Relaxed structures: Ir(001) on MgWO4(010) (wolframite structure)

The metal film is strained to fit the substrate, and the learned potential PET-MAD placed it. DFT then relaxed the substrate's upper half and the film's two nearest planes, with the rest of the film rigid.

The substrate's slab alone (16 Mg, 64 O and 16 W atoms), relaxed in r2SCAN+rVV10:
96
Lattice="-0.0764 9.3366 0 -9.8211 0 0 0 0 29.0151" pbc="T T F"
O -7.014 1.219 5.506
O -2.103 1.219 5.506
O -5.277 3.473 5.5
O -0.366 3.473 5.5
O -7.052 5.887 5.506
O -2.141 5.887 5.506
O -5.315 8.141 5.5
O -0.404 8.141 5.5
Mg -8.58 0.012 6.029
Mg -3.67 0.012 6.029
Mg -8.618 4.68 6.029
Mg -3.708 4.68 6.029
W -6.146 2.351 6.571
W -1.236 2.351 6.571
W -6.184 7.019 6.571
W -1.274 7.019 6.571
O -9.547 1.311 7.076
O -4.637 1.311 7.076
O -7.661 3.373 7.076
O -2.75 3.373 7.076
O -9.586 5.98 7.076
O -4.675 5.98 7.076
O -7.699 8.041 7.076
O -2.789 8.041 7.076
O -7.08 1.317 8.265
O -2.169 1.317 8.265
O -5.231 3.356 8.261
O -0.32 3.356 8.261
O -7.118 5.985 8.265
O -2.207 5.985 8.265
O -5.269 8.024 8.261
O -0.358 8.024 8.261
W -8.609 2.331 8.715
W -3.699 2.331 8.715
W -8.648 7 8.715
W -3.737 7 8.715
Mg -6.138 0 9.537
Mg -1.228 0 9.537
Mg -6.176 4.668 9.537
Mg -1.266 4.668 9.537
O -9.345 1.133 9.819
O -4.435 1.133 9.819
O -7.88 3.535 9.819
O -2.97 3.535 9.819
O -9.383 5.802 9.819
O -4.473 5.802 9.819
O -7.918 8.203 9.819
O -3.008 8.203 9.819
O -6.89 1.133 11.195
O -1.979 1.133 11.195
O -5.425 3.535 11.195
O -0.514 3.535 11.195
O -6.928 5.802 11.195
O -2.017 5.802 11.195
O -5.463 8.203 11.195
O -0.552 8.203 11.195
Mg -8.594 0 11.476
Mg -3.683 0 11.476
Mg -8.632 4.668 11.476
Mg -3.721 4.668 11.476
W -6.158 2.335 12.298
W -1.248 2.335 12.298
W -6.196 7.004 12.298
W -1.286 7.004 12.298
O -9.537 1.313 12.75
O -4.627 1.313 12.75
O -7.688 3.352 12.748
O -2.777 3.352 12.748
O -9.576 5.981 12.75
O -4.665 5.981 12.75
O -7.726 8.021 12.748
O -2.816 8.021 12.748
O -7.105 1.3 13.937
O -2.194 1.3 13.937
O -5.216 3.36 13.936
O -0.305 3.36 13.936
O -7.143 5.968 13.937
O -2.232 5.968 13.937
O -5.254 8.028 13.936
O -0.344 8.028 13.936
W -8.617 2.326 14.442
W -3.707 2.326 14.442
W -8.655 6.994 14.442
W -3.745 6.994 14.442
Mg -6.182 4.662 14.98
Mg -1.271 4.662 14.98
Mg -6.22 9.33 14.98
Mg -1.31 9.33 14.98
O -9.486 1.201 15.508
O -4.576 1.201 15.508
O -7.749 3.455 15.505
O -2.838 3.455 15.505
O -9.525 5.87 15.508
O -4.614 5.87 15.508
O -7.787 8.123 15.505
O -2.876 8.123 15.505

The strained film alone (52 Ir atoms), relaxed in r2SCAN+rVV10:
52
Lattice="-0.0764 9.3366 0 -9.8211 0 0 0 0 29.0151" pbc="T T F"
Ir -9.036 0.295 17.688
Ir -5.264 1.014 17.688
Ir -1.493 1.732 17.688
Ir -7.542 2.45 17.688
Ir -3.771 3.168 17.688
Ir -9.821 3.886 17.688
Ir -6.049 4.605 17.688
Ir -2.278 5.323 17.688
Ir -8.327 6.041 17.688
Ir -4.556 6.759 17.688
Ir -0.784 7.477 17.688
Ir -6.834 8.195 17.688
Ir -3.062 8.914 17.688
Ir -7.15 0.654 19.558
Ir -3.378 1.373 19.558
Ir -9.428 2.091 19.558
Ir -5.656 2.809 19.558
Ir -1.885 3.527 19.558
Ir -7.934 4.245 19.558
Ir -4.163 4.964 19.558
Ir -0.391 5.682 19.558
Ir -6.441 6.4 19.558
Ir -2.67 7.118 19.558
Ir -8.719 7.836 19.558
Ir -4.948 8.555 19.558
Ir -1.176 9.273 19.558
Ir -9.035 0.296 21.529
Ir -5.263 1.014 21.529
Ir -1.492 1.732 21.529
Ir -7.541 2.451 21.529
Ir -3.77 3.169 21.529
Ir -9.82 3.887 21.529
Ir -6.048 4.605 21.529
Ir -2.277 5.323 21.529
Ir -8.326 6.042 21.529
Ir -4.555 6.76 21.529
Ir -0.783 7.478 21.529
Ir -6.833 8.196 21.529
Ir -3.061 8.914 21.529
Ir -7.149 0.655 23.446
Ir -3.378 1.373 23.446
Ir -9.427 2.091 23.446
Ir -5.656 2.81 23.446
Ir -1.884 3.528 23.446
Ir -7.934 4.246 23.446
Ir -4.162 4.964 23.446
Ir -0.391 5.682 23.446
Ir -6.441 6.401 23.446
Ir -2.669 7.119 23.446
Ir -8.719 7.837 23.446
Ir -4.947 8.555 23.446
Ir -1.176 9.273 23.446
